Relaxed crystal structures

AuSbF2 (I4/mcm), relaxed in r2SCAN+rVV10:
{"group": "I4/mcm", "cell": {"a": 5.852, "c": 10.311}, "sites": [["Au", "4a", 0, 0, 0.25], ["Sb", "4c", 0, 0, 0], ["F", "8h", 0.1753, 0.6753, 0]]}

AuSbF2 (C2/m), relaxed in r2SCAN+rVV10:
{"group": "C2/m", "cell": {"a": 7.47, "b": 4.192, "c": 9.495, "beta": 94.36}, "sites": [["Au", "4i", 0.1654, 0, 0.432], ["Sb", "4i", 0.048, 0, 0.7992], ["F", "4i", 0.1515, 0, 0.0779], ["F", "4i", 0.493, 0, 0.8217]]}

AuSbF2 (Cmcm), relaxed in r2SCAN+rVV10:
{"group": "Cmcm", "cell": {"a": 7.163, "b": 4.434, "c": 9.916}, "sites": [["Au", "4a", 0, 0, 0], ["Sb", "4c", 0, 0.1565, 0.25], ["F", "8g", 0.1716, 0.514, 0.25]]}

AuSbF2 (C2), relaxed in r2SCAN+rVV10:
{"group": "C2", "cell": {"a": 7.198, "b": 4.708, "c": 24.828, "beta": 86.61}, "sites": [["Sb", "4c", 0.1881, -0.002, 0.073], ["F", "4c", 0.2914, 0.2832, 0.0217], ["F", "4c", 0.269, 0.275, 0.1259], ["F", "4c", 0.9483, 0.355, 0.0732], ["Sb", "4c", 0.7399, 0, 0.22], ["F", "4c", 0.66, 0.2731, 0.1666], ["F", "4c", 0.6309, 0.2743, 0.2709], ["F", "4c", -0.0211, 0.3447, 0.2183], ["Sb", "4c", 0.2759, 0.2429, 0.3534], ["Au", "4c", 0.9133, 0.2457, 0.3898], ["Au", "4c", 0.5476, 0.2489, 0.4367], ["Au", "4c", 0.1829, 0.2508, 0.4801]]}

AuSbF2 (C2), relaxed in r2SCAN+rVV10:
{"group": "C2", "cell": {"a": 7.384, "b": 4.726, "c": 72.687, "beta": 96.4}, "sites": [["Sb", "4c", 0.2345, 0, 0.0248], ["F", "4c", 0.3005, 0.287, 0.0071], ["F", "4c", 0.3394, 0.2864, 0.0426], ["F", "4c", 0.9861, 0.362, 0.0249], ["Sb", "4c", 0.8739, 0, 0.0746], ["F", "4c", 0.769, 0.2864, 0.0568], ["F", "4c", 0.8078, 0.2872, 0.0923], ["F", "4c", 0.1222, 0.362, 0.0746], ["Sb", "4c", 0.3424, -0.0002, 0.1243], ["F", "4c", 0.4087, 0.2873, 0.1065], ["F", "4c", 0.4474, 0.2855, 0.1421], ["F", "4c", 0.0941, 0.3618, 0.1243], ["Sb", "4c", 0.9808, -0.0002, 0.174], ["F", "4c", 0.8763, 0.2851, 0.1561], ["F", "4c", 0.9142, 0.2884, 0.1916], ["F", "4c", 0.2291, 0.3618, 0.1739], ["Sb", "4c", 0.447, -0.001, 0.2236], ["F", "4c", 0.5142, 0.2888, 0.2061], ["F", "4c", 0.5531, 0.2784, 0.2418], ["F", "4c", 0.1986, 0.3595, 0.2237], ["Sb", "4c", 1.0735, -0.0017, 0.2737], ["F", "4c", 0.9726, 0.2747, 0.2554], ["F", "4c", 1.0003, 0.2749, 0.2911], ["F", "4c", 0.3209, 0.3466, 0.2728], ["Sb", "4c", 0.6978, 0.2354, 0.3203], ["Au", "4c", 0.3575, 0.2381, 0.3304], ["Au", "4c", 1.026, 0.2421, 0.346], ["Au", "4c", 0.6917, 0.2451, 0.362], ["Sb", "4c", 0.3728, 0.2467, 0.3777], ["Au", "4c", 0.8496, 0.2477, 0.3996], ["Au", "4c", 0.508, 0.2478, 0.4145], ["Au", "4c", 0.1633, 0.2477, 0.4266], ["Au", "4c", 0.8271, 0.2476, 0.4424], ["Sb", "4c", 0.5046, 0.2474, 0.4572], ["Au", "4c", 0.0068, 0.2472, 0.4794], ["Au", "4c", 0.6713, 0.247, 0.4942]]}

AuSbF2 (P1), relaxed in r2SCAN+rVV10:
{"group": "P1", "cell": {"a": 7.181, "b": 5.034, "c": 35.287, "alpha": 90.3, "beta": 90.31, "gamma": 88.21}, "sites": [["Sb", "1a", 0.25, 0, 0.0413], ["F", "1a", 0.0528, 0.2611, 0.0567], ["F", "1a", 0.4129, 0.2629, 0.0629], ["F", "1a", 0.2251, 0.8523, 0.0919], ["Sb", "1a", 0.749, 0.5025, 0.0619], ["F", "1a", 0.5458, 0.7628, 0.0473], ["F", "1a", 0.918, 0.7488, 0.0386], ["F", "1a", 0.7148, 0.3388, 0.0131], ["Sb", "1a", 0.2598, 0.5134, 0.1444], ["F", "1a", 0.0725, 0.7758, 0.1632], ["F", "1a", 0.4362, 0.7843, 0.1589], ["F", "1a", 0.2723, 0.3885, 0.197], ["Sb", "1a", 0.7621, 0.0168, 0.1627], ["F", "1a", 0.5751, 0.2842, 0.1448], ["F", "1a", 0.943, 0.2764, 0.147], ["F", "1a", 0.7687, 0.8902, 0.1102], ["Sb", "1a", 0.263, 0.023, 0.2455], ["F", "1a", 0.0733, 0.2816, 0.2645], ["F", "1a", 0.4405, 0.2742, 0.2655], ["F", "1a", 0.2606, 0.871, 0.2966], ["Sb", "1a", 0.7625, 0.5231, 0.2649], ["F", "1a", 0.5704, 0.7769, 0.2454], ["F", "1a", 0.9378, 0.7771, 0.2455], ["F", "1a", 0.7593, 0.3671, 0.2138], ["Sb", "1a", 0.2628, 0.5252, 0.3474], ["F", "1a", 0.074, 0.7913, 0.3648], ["F", "1a", 0.4404, 0.7845, 0.3651], ["F", "1a", 0.2605, 0.3931, 0.3997], ["Sb", "1a", 0.764, 0.0255, 0.366], ["F", "1a", 0.5719, 0.2865, 0.3486], ["F", "1a", 0.9378, 0.2877, 0.3484], ["F", "1a", 0.7611, 0.8899, 0.3137], ["Sb", "1a", 0.2694, 0.0314, 0.4488], ["F", "1a", 0.0741, 0.2814, 0.4681], ["F", "1a", 0.4427, 0.2945, 0.4673], ["F", "1a", 0.2742, 0.8863, 0.5001], ["Sb", "1a", 0.769, 0.5307, 0.4679], ["F", "1a", 0.5828, 0.7957, 0.4493], ["F", "1a", 0.9488, 0.7769, 0.4485], ["F", "1a", 0.7622, 0.3775, 0.4168], ["Sb", "1a", 0.2662, 0.5234, 0.5507], ["F", "1a", 0.0897, 0.8069, 0.5685], ["F", "1a", 0.4628, 0.7624, 0.5668], ["F", "1a", 0.2688, 0.3866, 0.6014], ["Sb", "1a", 0.7662, 0.0152, 0.5701], ["F", "1a", 0.5706, 0.2629, 0.5514], ["F", "1a", 0.9275, 0.3102, 0.5588], ["F", "1a", 0.7869, 0.8999, 0.5172], ["Sb", "1a", 0.2941, 0.9328, 0.6626], ["Sb", "1a", 0.6254, 0.2707, 0.6603], ["Sb", "1a", 0.9642, 0.5936, 0.6617], ["Au", "1a", 0.295, 0.4317, 0.7027], ["Au", "1a", 0.6302, 0.7651, 0.7013], ["Au", "1a", 0.9557, 0.1004, 0.7016], ["Au", "1a", 0.2955, 0.9334, 0.7446], ["Au", "1a", 0.6286, 0.2659, 0.7451], ["Au", "1a", 0.9609, 0.6027, 0.7449], ["Au", "1a", 0.2967, 0.4358, 0.7866], ["Au", "1a", 0.63, 0.7687, 0.7865], ["Au", "1a", 0.9632, 0.1026, 0.7864], ["Au", "1a", 0.2975, 0.9388, 0.8265], ["Au", "1a", 0.6313, 0.2707, 0.8268], ["Au", "1a", 0.9644, 0.6029, 0.8269], ["Au", "1a", 0.2986, 0.4436, 0.8682], ["Au", "1a", 0.6322, 0.7733, 0.8685], ["Au", "1a", 0.9662, 0.1026, 0.8684], ["Au", "1a", 0.2978, 0.945, 0.9115], ["Au", "1a", 0.6302, 0.2769, 0.9107], ["Au", "1a", 0.9724, 0.6031, 0.9119], ["Sb", "1a", 0.3002, 0.4343, 0.9542], ["Sb", "1a", 0.6306, 0.7743, 0.9502], ["Sb", "1a", 0.9625, 0.108, 0.951]]}

AuSbF2 (C2), relaxed in r2SCAN+rVV10:
{"group": "C2", "cell": {"a": 7.354, "b": 4.661, "c": 73.595, "beta": 98.94}, "sites": [["Sb", "4c", 0.2471, -0.0007, 0.0249], ["F", "4c", 0.306, 0.2894, 0.0072], ["F", "4c", 0.361, 0.2899, 0.0425], ["F", "4c", 1.0013, 0.3608, 0.0249], ["Sb", "4c", 0.9086, -0.0007, 0.0746], ["F", "4c", 0.7947, 0.2898, 0.057], ["F", "4c", 0.8497, 0.2896, 0.0923], ["F", "4c", 0.1544, 0.3608, 0.0746], ["Sb", "4c", 0.4023, -0.0007, 0.1244], ["F", "4c", 0.4613, 0.2897, 0.1068], ["F", "4c", 0.5162, 0.2895, 0.142], ["F", "4c", 0.1565, 0.3608, 0.1244], ["Sb", "4c", 0.0631, -0.0007, 0.1741], ["F", "4c", 0.9494, 0.2894, 0.1565], ["F", "4c", 1.004, 0.2899, 0.1917], ["F", "4c", 0.3089, 0.3607, 0.1741], ["Sb", "4c", 0.5564, -0.0008, 0.2239], ["F", "4c", 0.6155, 0.2898, 0.2063], ["F", "4c", 0.671, 0.2868, 0.2416], ["F", "4c", 0.3105, 0.3594, 0.2239], ["Sb", "4c", 0.2129, 0, 0.2739], ["F", "4c", 0.0989, 0.286, 0.2561], ["F", "4c", 0.1491, 0.277, 0.2916], ["F", "4c", 0.457, 0.3497, 0.2734], ["Sb", "4c", 0.8401, 0.2434, 0.3188], ["Au", "4c", 0.5159, 0.2457, 0.333], ["Sb", "4c", 0.2035, 0.2518, 0.3521], ["Au", "4c", 0.5886, 0.2549, 0.3721], ["Sb", "4c", 0.9609, 0.2566, 0.3925], ["Au", "4c", 0.6383, 0.2576, 0.4103], ["Au", "4c", 0.3093, 0.2577, 0.4246], ["Au", "4c", 0.98, 0.2577, 0.4382], ["Au", "4c", 0.6513, 0.2576, 0.4519], ["Au", "4c", 0.3221, 0.2576, 0.4658], ["Au", "4c", 0.9938, 0.2575, 0.4794], ["Au", "4c", 0.6643, 0.2575, 0.4931]]}

AuSbF2 (C2), relaxed in r2SCAN+rVV10:
{"group": "C2", "cell": {"a": 7.303, "b": 4.725, "c": 73.283, "beta": 97.99}, "sites": [["Sb", "4c", 0.2406, 0.0002, 0.0248], ["F", "4c", 0.3041, 0.2849, 0.0071], ["F", "4c", 0.3534, 0.2846, 0.0425], ["F", "4c", 0.9958, 0.3605, 0.0248], ["Sb", "4c", 0.8971, 0.0002, 0.0745], ["F", "4c", 0.7843, 0.2846, 0.0567], ["F", "4c", 0.8336, 0.285, 0.0922], ["F", "4c", 0.1419, 0.3605, 0.0744], ["Sb", "4c", 0.378, 0.0002, 0.1241], ["F", "4c", 0.4417, 0.2851, 0.1064], ["F", "4c", 0.4908, 0.2842, 0.1418], ["F", "4c", 0.1332, 0.3605, 0.1241], ["Sb", "4c", 0.0338, 0.0003, 0.1737], ["F", "4c", 0.9212, 0.2839, 0.1559], ["F", "4c", 0.97, 0.2859, 0.1914], ["F", "4c", 0.2786, 0.3605, 0.1737], ["Sb", "4c", 0.5136, 0, 0.2233], ["F", "4c", 0.5779, 0.2862, 0.2058], ["F", "4c", 0.6273, 0.2794, 0.2413], ["F", "4c", 0.2687, 0.3589, 0.2234], ["Sb", "4c", 0.1612, 0.0007, 0.2733], ["F", "4c", 0.0498, 0.277, 0.2552], ["F", "4c", 0.0901, 0.2737, 0.2908], ["F", "4c", 0.4045, 0.3468, 0.2726], ["Sb", "4c", 0.7785, 0.2317, 0.3191], ["Au", "4c", 0.4484, 0.2367, 0.3329], ["Sb", "4c", 0.1186, 0.2466, 0.3503], ["Sb", "4c", 0.8498, 0.2169, 0.3815], ["Au", "4c", 0.5087, 0.2197, 0.3952], ["Au", "4c", 0.1734, 0.2208, 0.4107], ["Au", "4c", 0.8386, 0.2203, 0.4251], ["Au", "4c", 0.5033, 0.2196, 0.4383], ["Au", "4c", 0.1711, 0.2193, 0.4521], ["Au", "4c", 0.8358, 0.2195, 0.4658], ["Au", "4c", 0.5021, 0.2197, 0.4795], ["Au", "4c", 0.1671, 0.2197, 0.4931]]}

AuSbF2 (Cmcm), relaxed in r2SCAN:
{"group": "Cmcm", "cell": {"a": 7.248, "b": 4.583, "c": 9.968}, "sites": [["Au", "4a", 0, 0, 0], ["Sb", "4c", 0, 0.1483, 0.25], ["F", "8g", 0.1729, 0.4868, 0.25]]}

AuSbF2 (P-1), relaxed in r2SCAN+rVV10:
{"group": "P-1", "cell": {"a": 4.297, "b": 4.328, "c": 49.213, "alpha": 87.93, "beta": 90.51, "gamma": 66.28}, "sites": [["Au", "2i", 0.0066, 0.4659, 0.0454], ["Au", "2i", 0.099, 0.5133, 0.1105], ["Au", "2i", 0.188, 0.7973, 0.8441], ["Au", "2i", 0.2611, 0.8346, 0.9087], ["Au", "2i", 0.3767, 0.8183, 0.0692], ["Au", "2i", 0.4556, 0.8583, 0.1326], ["Sb", "2i", 0.1206, 0.4928, 0.5373], ["Sb", "2i", 0.1721, 0.4207, 0.6846], ["Sb", "2i", 0.1675, 0.551, 0.1734], ["Sb", "2i", 0.3644, 0.8913, 0.9749], ["Sb", "2i", 0.3873, 0.1961, 0.2414], ["Sb", "2i", 0.4449, 0.1299, 0.389], ["F", "2i", -0.0007, 0.905, 0.4621], ["F", "2i", 0.0304, 0.9089, 0.7576], ["F", "2i", 0.0557, 0.021, 0.6846], ["F", "2i", 0.0422, 0.0129, 0.389], ["F", "2i", 0.1885, 0.407, 0.2888], ["F", "2i", 0.2141, 0.3713, 0.3414], ["F", "2i", 0.2433, 0.327, 0.4363], ["F", "2i", 0.2668, 0.3012, 0.4887], ["F", "2i", 0.3573, 0.2547, 0.5846], ["F", "2i", 0.3717, 0.2301, 0.6371], ["F", "2i", 0.4225, 0.1786, 0.7316], ["F", "2i", 0.4458, 0.1609, 0.7842]]}
